Relaxed point defects in GeMg14Te16 (I-42m)

Each is one defect in a periodic cell, named by the atoms that it adds and removes. Nearby atoms may have rearranged, and its site needn't be the most stable one. Unless it was free, the lattice is the bulk crystal's, which may come from another functional.

One interstitial Ag atom (AgGeMg14Te16, net moment 1 μB), relaxed in r2SCAN+rVV10 with the lattice free:
32
Lattice="6.4338 6.4353 -6.446 6.4333 6.4357 6.446 6.4265 -6.4284 6.4456" pbc="T T T"
Mg 6.585 3.25 -3.229
Te 4.926 1.652 -1.649
Te 8.143 4.848 -1.65
Mg 3.345 3.291 -0.058
Mg 9.7 9.649 -0.058
Ge 0.091 0.034 -0.023
Mg 6.519 0.038 -0.03
Mg 9.699 3.293 -0.009
Ag 6.528 6.462 -0.029
Te 1.695 1.641 1.566
Te 8.112 1.658 1.582
Te 4.903 4.849 1.578
Te 11.334 4.88 1.583
Te 8.139 8.089 1.573
Te 11.35 11.3 1.564
Mg 3.307 -0.028 3.218
Mg 9.732 0.105 3.218
Mg 6.455 3.256 3.165
Mg 12.886 3.26 3.219
Mg 9.734 6.54 3.162
Te 4.92 -4.797 4.819
Te 8.133 -1.555 4.795
Te 4.906 1.63 4.798
Te 11.332 1.659 4.799
Te 8.121 4.873 4.818
Te 14.545 4.861 4.797
Mg 6.52 0.036 6.416
Mg 9.775 3.218 6.435
Te 8.139 1.632 8.027
Te 11.359 4.854 8.028
Mg 9.737 -0.025 9.61
Mg 13.017 3.254 9.609
